Relaxed crystal structures

TiB2 (P6/mmm), relaxed in PBEsol:
{"group": "P6/mmm", "cell": {"a": 3.017, "c": 3.185}, "sites": [["Ti", "1a", 0, 0, 0], ["B", "2d", "1/3", "2/3", 0.5]]}

UB2 (P6/mmm), relaxed in PBEsol:
{"group": "P6/mmm", "cell": {"a": 3.054, "c": 3.986}, "sites": [["U", "1a", 0, 0, 0], ["B", "2d", "1/3", "2/3", 0.5]]}

PaB2 (P6/mmm), relaxed in r2SCAN:
{"group": "P6/mmm", "cell": {"a": 3.181, "c": 4.098}, "sites": [["Pa", "1a", 0, 0, 0], ["B", "2d", "1/3", "2/3", 0.5]]}

LiC2 (P6/mmm), relaxed in r2SCAN:
{"group": "P6/mmm", "cell": {"a": 2.58, "c": 3.475}, "sites": [["Li", "1a", 0, 0, 0], ["C", "2d", "1/3", "2/3", 0.5]]}
